Crystal record: Au2HgSiS4 (I-42m)

Au2HgSiS4 was built from Ag2HgSiS4 (I-42m; itself a constructed crystal) by replacing Ag by Au.

Method
r2SCAN: meta-GGA DFT (our DFT code), gave the structure
HSE06: hybrid DFT (our DFT code), relaxed for itself
PBEsol: plane-wave DFT (our DFT code), relaxed for itself
HISS+SOC: hybrid DFT (our DFT code), relaxed for itself

Computing times, on virtual CPUs of a shared AMD EPYC server
Method | k-points | One run
r2SCAN (our DFT code) | 6×6×6 | 54 s on 1 CPU
r2SCAN (VASP) | 6×6×6 | not given
PBEsol (our DFT code) | 6×6×6 | 44 s on 1 CPU
r2SCAN+D4 (VASP) | 6×6×6 | not given
MS1 (VASP) | 6×6×6 | not given
HSE06 (our DFT code) | 3×3×3 | 65 s on 1 CPU
HISS+SOC (our DFT code) | 3×3×3 | 4.3 min on 2 CPUs
One run is the wall time to compute the 8-atom cell from scratch, at fixed geometry with those k-points, plus any analysis of its bands, orbitals and charges, which differs between methods. Semilocal runs correct the energies, forces and stresses of HSE06 (our DFT code) and HISS+SOC (our DFT code) for a coarse k-mesh, and a single run's time leaves them out.

A machine-learned potential finds that this structure, once disturbed, distorts and gains at least 63 meV per atom. The formation energy's elemental references include the S8 molecule. HISS is a doubly range-separated hybrid on PBE, with exact exchange only at middle range. The HSE06 k-mesh is coarse, which can put its gap about 0.1 eV off.

Properties
Property | Method and value
Band gap (eV) | r2SCAN gives 0.05, HSE06 gives 0.75, PBEsol gives 0.00, HISS+SOC gives 1.13
Formation energy (eV/atom) | r2SCAN gives −0.244, HSE06 gives −0.243, PBEsol gives −0.206
Volume per atom (Å³) | r2SCAN gives 22.01, HSE06 gives 22.08, PBEsol gives 21.45, HISS+SOC gives 21.58
Harmonic-mean electron mass (m_e) | HSE06 gives 0.126, HISS+SOC gives 0.167
Harmonic-mean hole mass (m_e) | HISS+SOC gives 0.38
Highest TO phonon at Γ (cm⁻¹) | r2SCAN gives 476, PBEsol gives 466

The r2SCAN gap is so narrow that the bands may be crossed or inverted.

Stability
At 0 K, r2SCAN finds it unstable, with imaginary vibration at the zone centre (down to 45i cm⁻¹).

Structure
Tetragonal, I-42m (No. 121), with a = 5.627 Å, c = 11.120 Å
Si 2b (0, 0, 1/2)
S 8i (0.284, 0.284, 0.1159)
Au 4d (0, 1/2, 1/4)
Hg 2a (0, 0, 0)

Si has 4 S at 2.15 Å; Hg has 4 S at 2.60 Å; Au has 4 S at 2.50 Å.